Relaxed crystal structures

Be4SeS3 (P-43m), relaxed in HSE06:
{"group": "P-43m", "cell": {"a": 4.927}, "sites": [["Be", "4e", 0.2566, 0.2566, 0.2566], ["Se", "1a", 0, 0, 0], ["S", "3c", 0, 0.5, 0.5]]}

B2SeS (P213), relaxed in HSE06:
{"group": "P2_13", "cell": {"a": 5.82}, "sites": [["B", "4a", 0.0763, 0.0763, 0.0763], ["B", "4a", 0.9089, 0.9089, 0.9089], ["S", "4a", 0.3592, 0.3592, 0.3592], ["Se", "4a", 0.649, 0.649, 0.649]]}

Be4SeS3 (I-42m), relaxed in HSE06:
{"group": "I-42m", "cell": {"a": 4.926, "c": 9.849}, "sites": [["Se", "2a", 0, 0, 0], ["S", "2b", 0, 0, 0.5], ["S", "4d", 0, 0.5, 0.25], ["Be", "8i", 0.259, 0.259, 0.1283]]}
